Relaxed crystal structures

Ba2Rh2Pb (C2/c), relaxed in r2SCAN:
{"group": "C2/c", "cell": {"a": 10.587, "b": 6.393, "c": 8.339, "beta": 103.04}, "sites": [["Ba", "8f", 0.1446, 0.1388, 0.1434], ["Rh", "8f", 0.1452, 0.3523, 0.5016], ["Pb", "4e", 0, 0.6091, 0.25]]}

CaRh2Si (P63/mmc), relaxed in r2SCAN:
{"group": "P6_3/mmc", "cell": {"a": 5.595, "c": 14.753}, "sites": [["Ca", "2c", "1/3", "2/3", 0.25], ["Ca", "4f", "1/3", "2/3", 0.0402], ["Rh", "12k", 0.1651, 0.3302, 0.6326], ["Si", "2a", 0, 0, 0], ["Si", "2b", 0, 0, 0.25], ["Si", "2d", "1/3", "2/3", 0.75]]}

Ba2Rh2Pb (Immm), relaxed in r2SCAN:
{"group": "Immm", "cell": {"a": 4.432, "b": 6.089, "c": 10.244}, "sites": [["Ba", "4i", 0, 0, 0.3005], ["Rh", "4g", 0, 0.2892, 0], ["Pb", "2b", 0, 0.5, 0.5]]}
